Relaxed point defects in ScNa3Ge2Se6 (P-31c)

Each is one defect in a periodic cell, named by the atoms that it adds and removes. Nearby atoms may have rearranged, and its site needn't be the most stable one. Unless it was free, the lattice is the bulk crystal's, which may come from another functional.

Sc in place of one Se atom (Ge12Na18Sc7Se35, charge -1), loosely relaxed in r2SCAN+rVV10:
72
Lattice="10.1903 5.8834 0 0 11.7668 0 0 0 14.8478" pbc="T T T"
Sc 7.781 11.015 0.043
Na 7.037 7.654 0.126
Na 0.223 8.13 0.237
Na 3.474 13.482 0.172
Se 9.039 9.388 1.737
Se 5.579 10.186 1.711
Se 2.239 11.575 1.901
Se 5.861 5.868 1.995
Ge 9.977 6.046 1.958
Se 2.501 7.967 1.961
Se 2.304 4.065 2.107
Se 8.895 15.549 2.093
Se 5.534 14.048 2.154
Ge 7.003 12.188 2.328
Ge 3.587 5.972 2.593
Na 6.914 8.104 3.627
Sc 3.438 9.955 3.62
Na 3.335 1.926 3.823
Sc 6.835 3.999 3.78
Na 0.152 8.006 3.839
Sc 0.209 3.986 3.891
Ge 10.137 5.985 4.481
Ge 6.914 11.859 4.735
Ge 3.518 5.997 4.979
Se 1.358 10.094 5.346
Se 7.957 5.802 5.447
Se 4.654 11.618 5.412
Se 0.965 2.089 5.478
Se 1.199 5.87 5.521
Se 4.455 8.108 5.462
Se 8.184 9.999 5.485
Se 7.816 13.902 5.539
Se 4.717 4.079 5.613
Na 6.797 7.877 7.213
Na 3.413 13.698 7.232
Na 0.001 7.964 7.263
Na 3.424 9.827 7.563
Na 10.134 9.883 7.643
Na 6.812 15.674 7.632
Se 2.166 11.878 9.229
Se 2.345 3.766 9.316
Se 5.607 5.981 9.335
Se 8.815 7.69 9.317
Se 1.999 7.663 9.387
Se 9.135 15.456 9.439
Se 5.798 9.634 9.459
Se 5.432 13.532 9.472
Se 8.925 11.914 9.591
Ge 10.112 17.572 9.892
Ge 3.343 5.806 9.955
Ge 6.68 11.677 10.331
Na 3.322 9.608 11.02
Sc 6.758 7.699 11.132
Na 10.172 9.776 11.109
Sc 3.26 13.629 11.068
Na 6.683 15.541 11.17
Sc 10.124 13.635 11.281
Ge 10.115 17.548 12.28
Ge 3.413 5.77 12.359
Se 3.954 11.736 12.712
Se 1.13 1.845 12.798
Se 7.9 9.381 12.81
Ge 6.351 11.576 12.776
Se 4.313 3.662 12.946
Se 7.838 5.792 12.879
Se 1.03 9.672 12.857
Se 1.159 6.06 13.029
Se 4.72 7.642 12.952
Se 8.286 13.354 13.304
Na 0.81 3.812 14.647
Na 3.4 9.751 14.676
Na 6.826 15.526 14.831

Sc in place of one Se atom (Ge12Na18Sc7Se35, charge -3), loosely relaxed in r2SCAN+rVV10:
72
Lattice="10.1903 5.8834 0 0 11.7668 0 0 0 14.8478" pbc="T T T"
Na 0.296 8.491 0.123
Na 3.496 13.482 0.08
Na 6.891 7.947 0.202
Ge 10.004 6.011 1.896
Se 2.294 11.537 1.901
Se 5.764 5.769 1.972
Se 2.411 7.895 1.959
Se 5.506 9.878 1.95
Se 5.645 13.785 2.044
Se 2.169 3.996 2.057
Se 8.972 8.846 2.058
Ge 7.06 11.763 2.068
Se 8.841 15.46 2.066
Ge 3.482 5.88 2.556
Sc 3.408 9.867 3.648
Na 3.356 13.628 3.723
Sc 6.794 15.598 3.687
Na 0.084 7.891 3.816
Na 6.833 7.944 3.764
Sc 0.154 3.812 3.98
Ge 10.118 5.879 4.448
Ge 6.976 11.725 4.578
Ge 3.456 5.895 4.953
Se 1.296 9.969 5.35
Se 4.697 11.545 5.317
Se 7.912 5.691 5.383
Se 0.991 1.93 5.525
Se 4.677 3.964 5.541
Se 1.159 5.779 5.547
Se 4.399 7.982 5.506
Se 7.784 13.788 5.463
Se 8.177 9.935 5.608
Na 6.793 7.79 7.25
Na 3.408 13.664 7.235
Na 10.167 13.767 7.313
Na 6.768 3.977 7.608
Na 3.382 9.767 7.559
Na 0.054 3.988 7.712
Se 2.235 11.877 9.238
Se 8.862 7.757 9.309
Se 5.464 13.629 9.311
Se 5.873 9.709 9.356
Se 9.161 15.557 9.364
Se 2.406 3.827 9.487
Se 5.515 6.09 9.534
Se 2.01 7.613 9.535
Se 8.986 11.984 9.523
Ge 10.165 17.634 9.875
Ge 6.716 11.792 10.158
Ge 3.31 5.829 10.53
Na 3.447 9.567 10.933
Na 6.75 3.995 11.089
Na 10.167 9.817 11.147
Sc 3.377 13.674 11.077
Sc 6.783 7.828 11.165
Sc 10.123 13.733 11.304
Ge 10.184 17.635 12.275
Ge 6.357 11.81 12.584
Se 4.042 11.599 12.699
Se 1.254 1.894 12.82
Se 4.552 3.475 12.828
Se 1.213 9.781 12.753
Se 4.851 7.801 12.909
Se 7.847 9.684 12.882
Se 7.94 6.072 12.963
Se 8.179 14.191 12.993
Ge 3.411 5.729 13.125
Se 0.547 6.019 13.207
Sc 8.311 11.929 14.225
Na 3.543 9.681 14.724
Na 0.373 3.605 14.753
Na 6.665 3.917 14.829

Sc in place of one Se atom (Ge12Na18Sc7Se35, charge +2, atomic moments summing to 0.6 μB), loosely relaxed in r2SCAN+rVV10:
72
Lattice="10.1903 5.8834 0 0 11.7668 0 0 0 14.8478" pbc="T T T"
Na 6.757 7.723 0.235
Na 0.116 7.928 0.198
Sc 6.426 11.986 0.187
Na 3.266 2.195 0.267
Se 5.705 9.936 1.836
Se 2.355 11.624 1.891
Se 5.949 13.767 1.885
Se 8.918 15.806 1.898
Se 1.926 4.127 1.984
Se 5.651 5.697 1.966
Se 2.433 7.991 1.951
Se 9.205 7.989 1.983
Ge 7.774 11.232 2.44
Ge 3.373 5.911 2.539
Ge 0.066 11.791 2.487
Na 3.433 2.003 3.678
Sc 3.455 9.85 3.71
Sc 6.818 15.679 3.695
Na 6.829 7.803 3.77
Na 0.087 7.965 3.781
Sc 0.004 3.797 3.924
Ge 6.974 11.714 4.7
Ge 3.4 5.891 4.921
Ge 0.05 11.734 4.888
Se 4.678 11.608 5.3
Se 7.816 13.819 5.418
Se 4.728 4.007 5.475
Se 1.112 5.718 5.508
Se 7.967 5.658 5.473
Se 4.398 7.968 5.473
Se 1.403 9.901 5.501
Se 1.056 2 5.558
Se 8.127 9.843 5.65
Na 6.802 7.775 7.241
Na 3.493 13.681 7.194
Na 10.175 13.764 7.23
Na 0.046 3.901 7.645
Na 3.459 9.856 7.567
Na 6.825 15.686 7.582
Se 5.816 9.682 9.343
Se 5.476 13.685 9.347
Se 2.445 3.813 9.352
Se 5.656 6.079 9.383
Se 2.067 7.773 9.357
Se 8.869 7.775 9.393
Se 2.276 11.959 9.393
Se 9.086 11.958 9.35
Se 9.199 15.58 9.417
Ge 6.785 11.78 9.742
Ge 3.379 5.9 9.962
Ge 10.182 5.897 9.968
Sc 3.351 2.003 11.129
Sc 0.035 7.852 11.139
Na 3.367 9.774 11.125
Na -0.001 3.915 11.154
Na 6.773 3.95 11.173
Sc 6.782 7.808 11.152
Ge 6.787 11.723 12.118
Ge 3.369 5.884 12.352
Ge 10.177 5.887 12.351
Se 1.312 1.872 12.93
Se 4.354 3.819 12.922
Se 1.08 6.075 12.939
Se 7.897 6.092 12.941
Se 4.692 7.754 12.924
Se 0.955 9.696 12.913
Se 7.704 9.766 13.036
Se 4.544 11.945 13.007
Se 8.001 13.522 13.113
Na 0.019 3.888 14.678
Na 6.731 4.043 14.706
Na 3.317 9.716 14.664

Sc in place of one Se atom (Ge12Na18Sc7Se35, charge +4, atomic moments summing to 0.6 μB), loosely relaxed in r2SCAN+rVV10:
72
Lattice="10.1903 5.8834 0 0 11.7668 0 0 0 14.8478" pbc="T T T"
Na 0.162 7.986 0.133
Sc 6.434 11.764 0.055
Na 3.271 2.177 0.201
Na 6.755 7.695 0.221
Se 5.679 9.98 1.849
Se 1.916 4.122 1.947
Se 5.643 5.594 1.889
Se 2.443 7.943 1.896
Se 2.372 11.626 1.878
Se 6.09 13.643 1.854
Se 8.939 15.826 1.89
Se 9.216 8.025 1.991
Ge 0.081 0.055 2.463
Ge 3.387 5.881 2.526
Ge 6.639 11.768 3.546
Na 3.387 2.065 3.636
Sc 3.421 9.771 3.619
Sc 6.848 3.959 3.679
Na 6.778 7.709 3.652
Na 0.169 7.926 3.728
Sc 0.169 3.731 3.952
Ge 3.436 5.876 4.916
Ge 0.063 11.71 4.858
Se 7.985 9.97 5.147
Se 4.745 11.673 5.119
Se 7.837 13.651 5.184
Se 4.762 3.979 5.434
Se 4.42 7.969 5.43
Se 1.142 5.696 5.501
Se 7.981 5.665 5.45
Se 1.426 9.886 5.46
Se 1.073 1.964 5.604
Ge 6.918 11.772 6.585
Na 6.85 7.787 7.183
Na 0.037 7.93 7.206
Na 3.46 13.746 7.235
Na 0.037 3.867 7.62
Na 6.857 3.984 7.569
Na 3.377 9.744 7.609
Se 2.447 3.825 9.325
Se 5.664 6.105 9.344
Se 2.067 7.756 9.347
Se 5.823 9.67 9.305
Se 9.114 11.95 9.309
Se 5.503 13.713 9.316
Se 8.873 7.783 9.366
Se 2.305 11.952 9.359
Se 9.219 15.576 9.381
Ge 6.797 11.78 9.655
Ge 0.011 0.015 9.913
Ge 3.396 5.9 9.95
Sc 3.356 2.026 11.083
Na 0.023 3.907 11.127
Na 6.804 3.987 11.132
Sc 6.782 7.79 11.13
Sc 0.061 7.855 11.128
Na 3.369 9.762 11.105
Ge 6.822 11.76 12.051
Ge 0.005 0.005 12.294
Ge 3.386 5.877 12.34
Se 1.344 1.856 12.879
Se 4.385 3.813 12.895
Se 1.095 6.065 12.924
Se 7.929 6.122 12.915
Se 4.707 7.752 12.909
Se 0.974 9.705 12.871
Se 4.585 11.95 13.01
Se 7.676 9.82 13.104
Se 8.026 13.506 13.122
Na 0.088 3.794 14.578
Na 6.813 4.043 14.6
Na 3.304 9.701 14.62

Sc in place of one Se atom (Ge12Na18Sc7Se35, charge -2, atomic moments summing to 0.6 μB), loosely relaxed in r2SCAN+rVV10:
72
Lattice="10.1903 5.8834 0 0 11.7668 0 0 0 14.8478" pbc="T T T"
Na 7.04 7.679 0.143
Sc 7.806 11.039 0.066
Na 0.21 8.113 0.24
Na 3.5 13.465 0.164
Se 9.048 9.358 1.72
Se 5.576 10.161 1.753
Se 2.245 11.59 1.893
Se 5.872 5.876 2.002
Ge 9.978 6.047 1.964
Se 2.471 7.954 1.975
Se 2.319 4.056 2.111
Se 8.904 15.543 2.093
Se 5.524 14.063 2.163
Ge 7.034 12.228 2.294
Ge 3.59 5.974 2.599
Na 6.914 8.108 3.626
Sc 3.466 9.967 3.607
Na 3.32 1.921 3.823
Sc 6.85 3.99 3.782
Na 0.127 7.98 3.838
Sc 0.191 3.994 3.874
Ge 10.145 5.983 4.492
Ge 6.896 11.872 4.711
Ge 3.521 5.991 4.99
Se 1.341 10.066 5.336
Se 7.955 5.817 5.45
Se 4.622 11.623 5.415
Se 0.966 2.091 5.487
Se 1.201 5.874 5.519
Se 4.47 8.099 5.463
Se 8.174 10 5.468
Se 7.823 13.906 5.548
Se 4.718 4.066 5.614
Na 6.81 7.89 7.208
Na 0.001 7.967 7.248
Na 3.409 13.699 7.23
Na 3.421 9.823 7.535
Na 10.126 9.895 7.623
Na 6.816 15.676 7.622
Se 2.175 11.866 9.226
Se 2.327 3.762 9.328
Se 5.612 5.968 9.34
Se 8.827 7.702 9.318
Se 2.002 7.657 9.375
Se 9.137 15.465 9.432
Se 5.796 9.641 9.455
Se 5.43 13.542 9.478
Se 8.915 11.916 9.591
Ge 10.118 17.578 9.887
Ge 3.343 5.799 9.954
Ge 6.67 11.683 10.354
Na 3.33 9.589 11.007
Sc 6.757 7.701 11.132
Na 10.142 9.781 11.123
Sc 3.256 13.624 11.071
Na 6.716 15.52 11.185
Sc 10.128 13.638 11.276
Ge 10.118 17.549 12.279
Ge 3.409 5.758 12.362
Se 3.93 11.708 12.703
Se 1.12 1.856 12.798
Se 7.841 9.401 12.803
Ge 6.335 11.605 12.812
Se 4.331 3.65 12.937
Se 7.843 5.8 12.887
Se 1.039 9.676 12.852
Se 1.149 6.051 13.028
Se 4.717 7.632 12.95
Se 8.311 13.386 13.267
Na 0.828 3.817 14.667
Na 3.406 9.732 14.697
Na 6.835 15.523 14.842

Sc in place of one Se atom (Ge12Na18Sc7Se35, charge -4, atomic moments summing to 0.6 μB), loosely relaxed in r2SCAN+rVV10:
72
Lattice="10.1903 5.8834 0 0 11.7668 0 0 0 14.8478" pbc="T T T"
Na 0.287 8.456 0.143
Na 3.522 13.468 0.085
Na 6.87 7.963 0.204
Ge 10.019 6.024 1.871
Se 2.316 11.552 1.909
Ge 7.067 11.77 1.936
Se 5.766 5.778 1.977
Se 2.385 7.891 1.98
Se 8.97 8.818 2.033
Se 5.496 9.836 1.997
Se 2.175 3.993 2.059
Se 5.649 13.81 2.051
Se 8.842 15.496 2.065
Ge 3.479 5.886 2.556
Sc 3.423 9.88 3.663
Na 3.363 13.64 3.731
Sc 6.805 15.599 3.694
Na 0.04 7.849 3.779
Na 6.838 7.937 3.769
Sc 0.122 3.825 3.96
Ge 10.118 5.883 4.434
Ge 6.945 11.733 4.493
Ge 3.454 5.896 4.957
Se 1.252 9.943 5.333
Se 4.66 11.557 5.334
Se 7.912 5.712 5.387
Se 7.781 13.787 5.446
Se 0.995 1.938 5.51
Se 1.158 5.78 5.55
Se 4.402 7.977 5.524
Se 4.68 3.969 5.551
Se 8.167 9.95 5.582
Na 6.803 7.815 7.244
Na 3.408 13.664 7.233
Na 10.157 13.772 7.29
Na 3.371 9.783 7.534
Na 6.778 3.966 7.595
Na 0.044 3.98 7.688
Se 2.232 11.876 9.239
Se 8.861 7.756 9.315
Se 5.467 13.618 9.326
Se 5.872 9.717 9.375
Se 9.166 15.557 9.361
Se 2.403 3.824 9.493
Se 5.526 6.086 9.543
Se 2.02 7.604 9.529
Se 8.975 11.986 9.526
Ge 10.164 17.632 9.884
Ge 6.715 11.791 10.226
Ge 3.319 5.824 10.537
Na 3.44 9.562 10.928
Na 6.757 3.981 11.091
Na 10.158 9.816 11.139
Sc 3.386 13.669 11.089
Sc 6.783 7.842 11.188
Sc 10.13 13.726 11.305
Ge 10.182 17.631 12.288
Se 4.025 11.583 12.691
Ge 6.352 11.823 12.677
Se 1.249 1.899 12.82
Se 4.572 3.452 12.83
Se 1.209 9.775 12.768
Se 4.832 7.818 12.911
Se 7.851 9.677 12.877
Se 7.933 6.061 12.964
Se 8.202 14.201 12.995
Ge 3.42 5.721 13.139
Se 0.601 6.012 13.151
Sc 8.364 11.934 14.246
Na 0.387 3.626 14.755
Na 6.674 3.909 14.842
Na 3.549 9.69 14.755

Ge in place of one Na atom (Ge13Na17Sc6Se36, charge +1), relaxed in r2SCAN+rVV10:
72
Lattice="10.1903 5.8834 0 0 11.7668 0 0 0 14.8478" pbc="T T T"
Na 3.393 1.968 0.119
Na 6.79 7.859 0.144
Na 10.182 13.733 0.132
Se 5.702 5.701 1.907
Se 2.396 7.95 1.901
Se 9.203 7.961 1.931
Se 5.477 9.882 1.936
Se 9.07 11.586 1.896
Se 8.9 15.772 1.901
Se 2.14 3.974 1.979
Se 2.307 11.648 2.03
Se 5.739 13.829 2.002
Ge 3.43 5.91 2.496
Ge 10.164 5.904 2.53
Ge 6.794 11.745 2.508
Sc 6.83 3.95 3.693
Na 6.787 7.845 3.71
Sc 3.386 9.745 3.72
Sc 10.155 9.82 3.7
Ge 3.383 13.707 3.708
Na 10.184 13.72 3.698
Ge 3.369 5.879 4.882
Ge 6.815 11.77 4.893
Ge 10.18 17.595 4.916
Se 1.032 2.028 5.42
Se 4.658 3.937 5.39
Se 4.481 11.637 5.407
Se 1.105 5.686 5.472
Se 7.897 5.706 5.508
Se 4.371 7.929 5.51
Se 1.303 9.845 5.502
Se 8.08 9.873 5.506
Se 7.768 13.84 5.476
Na 6.781 7.838 7.277
Na 3.394 13.723 7.285
Na 10.175 13.709 7.265
Na 0.017 3.937 7.631
Na 3.382 9.812 7.638
Na 6.79 15.667 7.626
Se 2.429 3.818 9.347
Se 5.67 6.059 9.34
Se 2.082 7.767 9.344
Se 8.888 7.769 9.331
Se 5.819 9.704 9.342
Se 2.274 11.951 9.349
Se 5.486 13.651 9.34
Se 9.07 11.951 9.357
Se 9.222 15.579 9.353
Ge 3.395 5.893 9.93
Ge 10.187 5.888 9.929
Ge 6.794 11.774 9.932
Na 0 3.921 11.127
Na 6.796 3.923 11.126
Sc 0.003 7.843 11.136
Sc 6.798 7.841 11.116
Na 3.395 9.803 11.128
Sc 3.401 13.725 11.125
Ge 3.389 5.876 12.321
Ge 6.788 11.756 12.324
Ge 10.181 17.639 12.322
Se 1.301 1.866 12.9
Se 4.376 3.816 12.904
Se 1.111 6.071 12.92
Se 7.902 6.081 12.908
Se 4.703 7.749 12.896
Se 0.985 9.703 12.917
Se 7.772 9.696 12.903
Se 4.506 11.957 12.913
Se 8.088 13.637 12.91
Na 0.004 3.899 14.616
Na 6.778 3.926 14.617
Na 3.426 9.8 14.621

Ge in place of one Na atom (Ge13Na17Sc6Se36, charge -1), loosely relaxed in r2SCAN+rVV10:
72
Lattice="10.1903 5.8834 0 0 11.7668 0 0 0 14.8478" pbc="T T T"
Na 3.398 1.976 0.183
Na 6.821 7.842 0.226
Na 10.142 13.775 0.211
Ge 10.171 5.876 1.701
Se 5.673 5.677 1.91
Se 2.39 7.955 1.906
Se 2.148 3.97 1.994
Se 9.062 8.134 2.022
Se 5.582 9.804 1.993
Se 9.084 11.686 1.96
Se 8.707 15.515 2.008
Se 2.6 11.748 2.149
Se 5.662 13.754 2.074
Ge 3.417 5.911 2.54
Ge 6.811 11.724 2.562
Sc 3.399 9.783 3.718
Sc 10.159 9.779 3.694
Ge 3.398 13.609 3.73
Na 10.169 13.73 3.74
Sc 6.802 15.687 3.724
Na 6.799 7.794 3.757
Ge 10.177 17.578 4.3
Ge 3.378 5.9 4.942
Ge 6.827 11.75 4.956
Se 0.964 1.966 5.289
Se 1.281 9.9 5.331
Se 7.984 5.666 5.359
Se 4.662 4.016 5.54
Se 1.101 5.732 5.511
Se 4.403 7.949 5.532
Se 4.502 11.618 5.487
Se 8.09 9.862 5.578
Se 7.739 13.821 5.571
Na 3.31 1.976 7.187
Na 6.836 7.752 7.194
Na 0.018 7.92 7.183
Na 0.049 3.897 7.549
Na 3.319 9.817 7.536
Na 6.823 3.969 7.567
Se 5.828 9.691 9.336
Se 5.468 13.652 9.336
Se 2.42 3.822 9.372
Se 5.673 6.066 9.372
Se 2.082 7.781 9.362
Se 8.886 7.771 9.365
Se 2.271 11.959 9.367
Se 9.075 11.969 9.35
Se 9.228 15.587 9.386
Ge 3.391 5.901 9.944
Ge 6.792 11.774 9.909
Ge -0.001 0.013 9.975
Sc 6.799 7.845 11.139
Na 3.41 9.808 11.139
Na 10.18 9.823 11.145
Sc 3.398 13.727 11.135
Na 6.79 15.684 11.14
Sc 0.003 7.844 11.151
Ge 3.389 5.885 12.339
Ge 6.787 11.755 12.299
Ge 10.187 17.641 12.37
Se 1.297 1.886 12.925
Se 4.376 3.818 12.907
Se 1.109 6.079 12.936
Se 7.898 6.069 12.938
Se 4.704 7.759 12.917
Se 1.004 9.701 12.938
Se 7.765 9.7 12.905
Se 4.511 11.966 12.909
Se 8.085 13.634 12.896
Na 6.763 15.601 14.742
Na 10.126 9.817 14.763
Na 3.483 9.872 14.771

Ge in place of one Na atom (Ge13Na17Sc6Se36, charge -3), loosely relaxed in r2SCAN+rVV10:
72
Lattice="10.1903 5.8834 0 0 11.7668 0 0 0 14.8478" pbc="T T T"
Na 3.427 2.099 0.125
Na 6.636 7.706 0.102
Na 0.145 7.82 0.144
Se 9.193 7.925 1.737
Se 5.491 9.901 1.812
Se 9.081 11.546 1.789
Se 2.305 11.62 1.826
Se 5.838 13.836 1.823
Se 2.063 4.08 1.947
Se 8.934 15.737 1.859
Se 5.619 5.672 2.048
Se 2.47 7.923 2.045
Ge 0.02 11.764 2.39
Ge 6.799 11.766 2.399
Ge 3.406 5.928 3.075
Na 3.371 1.97 3.593
Na 6.785 7.815 3.591
Na 0.038 7.855 3.627
Sc 6.758 3.908 3.696
Sc 3.436 9.794 3.684
Sc 10.16 9.825 3.678
Ge 0.002 11.758 4.808
Ge 6.803 11.752 4.809
Se 0.837 5.688 5.338
Se 4.528 8.135 5.335
Se 0.964 2.06 5.421
Se 4.782 3.73 5.353
Se 7.924 5.704 5.439
Se 7.967 9.775 5.368
Se 4.517 11.717 5.374
Se 7.895 13.767 5.382
Se 1.318 9.898 5.453
Ge 3.371 5.841 5.767
Na 6.768 7.849 7.229
Na 3.402 13.704 7.228
Na 10.177 13.702 7.214
Na 10.079 9.775 7.513
Na 3.465 9.894 7.516
Na 6.839 15.594 7.511
Se 2.42 3.818 9.28
Se 5.663 6.049 9.265
Se 2.079 7.771 9.255
Se 5.797 9.705 9.35
Se 9.057 11.908 9.33
Se 5.515 13.645 9.341
Se 8.907 7.714 9.516
Se 2.218 12.011 9.549
Se 9.28 15.65 9.502
Ge 3.384 5.897 9.847
Ge 6.789 11.752 9.957
Ge 0.005 0.022 10.567
Na 6.827 15.646 11.049
Sc 6.804 7.788 11.137
Na 3.382 9.838 11.067
Na 10.151 9.82 11.073
Sc 10.182 13.751 11.117
Sc 3.403 2.009 11.155
Ge 3.427 5.874 12.262
Ge 6.789 11.743 12.364
Se 4.527 3.877 12.837
Se 7.628 5.973 12.798
Se 4.596 7.843 12.822
Se 1.121 9.445 12.794
Se 1.368 2.193 12.877
Se 1.145 5.924 12.946
Se 4.497 11.973 12.947
Se 8.109 13.614 12.932
Se 7.784 9.679 12.974
Ge 10.144 17.593 13.204
Ge 0.279 3.877 14.636
Na 3.336 9.756 14.65
Na 6.813 3.966 14.674

Ge in place of one Na atom (Ge13Na17Sc6Se36, charge -4, atomic moments summing to 0.6 μB), loosely relaxed in r2SCAN+rVV10:
72
Lattice="10.1903 5.8834 0 0 11.7668 0 0 0 14.8478" pbc="T T T"
Na 3.368 2.123 0.103
Na 6.678 7.736 0.094
Na 0.125 7.788 0.112
Se 9.161 7.897 1.804
Se 5.483 9.905 1.828
Se 9.061 11.532 1.775
Se 2.29 11.619 1.84
Se 5.812 13.835 1.837
Se 8.929 15.715 1.869
Se 2.056 4.116 1.959
Se 5.622 5.679 2.058
Se 2.467 7.923 2.059
Ge 0.001 11.75 2.414
Ge 6.793 11.772 2.414
Ge 3.392 5.905 3.105
Na 3.358 1.99 3.592
Na 0.031 7.836 3.627
Na 6.787 7.818 3.609
Sc 6.745 3.912 3.693
Sc 3.433 9.788 3.69
Sc 10.17 9.812 3.65
Ge 0 11.74 4.827
Ge 6.798 11.757 4.823
Se 0.849 5.679 5.336
Se 0.962 2.053 5.425
Se 4.775 3.744 5.365
Se 4.537 8.15 5.358
Se 7.975 9.787 5.379
Se 4.506 11.728 5.381
Se 7.89 13.774 5.394
Se 7.919 5.694 5.453
Se 1.32 9.882 5.47
Ge 3.379 5.861 5.807
Na 0.001 7.814 7.227
Na 6.801 7.835 7.236
Na 3.391 13.716 7.248
Na 10.116 9.771 7.519
Na 3.446 9.879 7.54
Na 6.834 15.624 7.534
Se 2.465 3.856 9.309
Se 5.653 6.065 9.29
Se 2.089 7.74 9.289
Se 5.828 9.7 9.298
Se 9.056 11.907 9.302
Se 5.522 13.635 9.319
Se 8.931 7.688 9.474
Se 2.228 11.991 9.518
Se 9.268 15.63 9.478
Ge 6.794 11.742 9.94
Ge 3.408 5.917 10.055
Ge 0.016 11.764 10.52
Na 3.4 9.842 11.035
Na 10.175 9.797 10.977
Na 6.812 15.666 11.035
Sc 3.417 2.023 11.146
Sc 6.813 7.792 11.136
Sc 10.173 13.725 11.112
Ge 6.794 11.757 12.357
Ge 3.464 5.928 12.528
Se 1.336 2.171 12.811
Se 4.557 3.782 12.819
Se 7.638 5.969 12.808
Se 4.749 8.034 12.775
Se 1.159 9.386 12.773
Se 0.976 5.863 12.908
Se 4.497 11.945 12.933
Se 8.068 13.663 12.902
Se 7.867 9.705 12.959
Ge 10.159 17.558 13.142
Ge 0.152 3.942 14.404
Na 3.344 9.753 14.642
Na 6.778 3.964 14.679

Ge in place of one Sc atom (Ge13Na18Sc5Se36, charge -3), loosely relaxed in r2SCAN+rVV10:
72
Lattice="10.1903 5.8834 0 0 11.7668 0 0 0 14.8478" pbc="T T T"
Na 3.316 13.651 0.049
Na 6.855 7.781 0.051
Na 0.004 7.992 0.053
Se 2.155 4.019 1.803
Se 9.175 7.894 1.845
Se 9.061 11.665 1.777
Se 5.72 5.715 1.944
Se 2.435 7.949 1.905
Se 5.51 9.889 1.896
Se 2.27 11.565 1.919
Se 5.751 13.844 1.934
Se 8.905 15.744 1.976
Ge 6.822 11.79 2.44
Ge 3.41 5.869 2.478
Ge 10.176 5.901 2.53
Na 3.306 2.007 3.685
Ge 0.002 3.92 3.677
Na 0.013 7.778 3.681
Na 6.861 7.859 3.698
Sc 3.402 9.811 3.676
Sc 6.788 15.681 3.699
Ge 6.797 11.727 4.847
Ge 3.378 5.886 4.885
Ge 0.022 11.762 4.931
Se 4.415 7.955 5.422
Se 4.496 11.619 5.409
Se 4.699 4.001 5.474
Se 7.921 5.672 5.494
Se 1.146 5.76 5.548
Se 1.321 9.841 5.457
Se 7.759 13.812 5.453
Se 0.982 2.028 5.581
Se 8.026 9.868 5.551
Na 6.732 7.86 7.294
Na 3.451 13.74 7.296
Na 10.172 13.698 7.29
Na 3.506 9.821 7.612
Na 10.13 9.893 7.64
Na 6.764 15.594 7.645
Se 2.382 3.832 9.328
Se 5.667 6.012 9.313
Se 2.136 7.79 9.302
Se 8.87 7.771 9.266
Se 2.273 11.952 9.269
Se 9.232 15.606 9.263
Se 5.869 9.748 9.501
Se 9.014 11.993 9.504
Se 5.506 13.603 9.497
Ge 0 0.026 9.862
Ge 3.39 5.884 9.907
Ge 6.801 11.786 10.543
Na 6.773 3.921 11.077
Sc 6.813 7.858 11.129
Na 3.425 9.777 11.056
Na 10.171 9.843 11.08
Sc 3.403 13.683 11.133
Sc 10.172 13.761 11.13
Ge 3.381 5.86 12.312
Ge 10.189 5.885 12.264
Se 1.193 1.957 12.827
Se 7.904 5.943 12.842
Se 7.901 9.482 12.795
Se 1.118 9.775 12.827
Se 4.241 11.884 12.784
Se 8.212 13.918 12.786
Se 4.379 3.806 12.912
Se 1.108 6.096 12.92
Se 4.693 7.73 12.909
Ge 6.791 11.769 13.189
Na 3.43 9.815 14.608
Na 10.145 9.802 14.606
Na 6.821 15.655 14.643

Ge in place of one Se atom (Ge13Na18Sc6Se35, charge +2), loosely relaxed in r2SCAN+rVV10:
72
Lattice="10.1903 5.8834 0 0 11.7668 0 0 0 14.8478" pbc="T T T"
Ge 8.556 11.617 0.148
Na 3.362 1.979 0.236
Na 0.25 8.192 0.2
Na 6.691 7.775 0.26
Se 5.355 9.856 1.882
Se 2.236 11.577 1.908
Se 5.66 13.936 1.934
Se 8.84 15.839 1.909
Se 5.627 5.735 1.98
Se 2.367 7.934 1.996
Se 9.179 8.051 1.968
Ge 6.718 11.807 1.989
Se 2.028 4.033 2.07
Ge 10.169 5.942 2.519
Ge 3.368 5.9 2.608
Sc 6.742 3.949 3.715
Na 6.737 7.872 3.719
Sc 3.374 9.828 3.728
Na 3.405 13.693 3.743
Na 0.059 7.988 3.777
Sc 0.15 3.695 3.972
Ge 6.938 11.756 4.482
Ge 10.156 17.605 4.926
Ge 3.382 5.883 4.991
Se 4.701 11.566 5.291
Se 7.793 13.805 5.315
Se 8.117 9.893 5.374
Se 4.69 3.994 5.541
Se 1.073 5.707 5.506
Se 7.888 5.707 5.513
Se 4.339 7.971 5.532
Se 1.323 9.904 5.554
Se 1.037 1.954 5.658
Na 6.789 7.887 7.207
Na 3.544 13.636 7.224
Na 10.13 13.726 7.248
Na 10.163 9.818 7.631
Na 3.459 9.853 7.589
Na 6.845 15.634 7.565
Se 2.433 3.796 9.312
Se 5.653 6.043 9.294
Se 2.077 7.766 9.342
Se 2.262 11.934 9.337
Se 8.858 7.77 9.374
Se 5.846 9.703 9.435
Se 5.531 13.644 9.404
Se 9.182 15.538 9.433
Se 9.093 11.925 9.46
Ge 3.372 5.873 9.913
Ge 10.173 17.639 9.916
Ge 6.825 11.771 9.986
Sc 3.372 1.962 11.088
Na 6.736 3.974 11.142
Sc 6.734 7.706 11.052
Na 3.385 9.805 11.113
Na 0.015 3.899 11.186
Sc 0.088 7.818 11.158
Ge 3.416 5.869 12.303
Ge 10.158 5.871 12.297
Ge 6.621 11.754 12.382
Se 1.32 1.827 12.866
Se 4.342 3.794 12.913
Se 7.888 6.098 12.919
Se 4.719 7.757 12.877
Se 0.995 9.711 12.854
Se 1.161 6.094 12.972
Se 4.382 11.964 12.951
Se 7.727 9.842 13.293
Se 8.038 13.502 13.264
Na 0.43 3.721 14.67
Na 6.662 4.008 14.725
Na 3.37 9.761 14.658
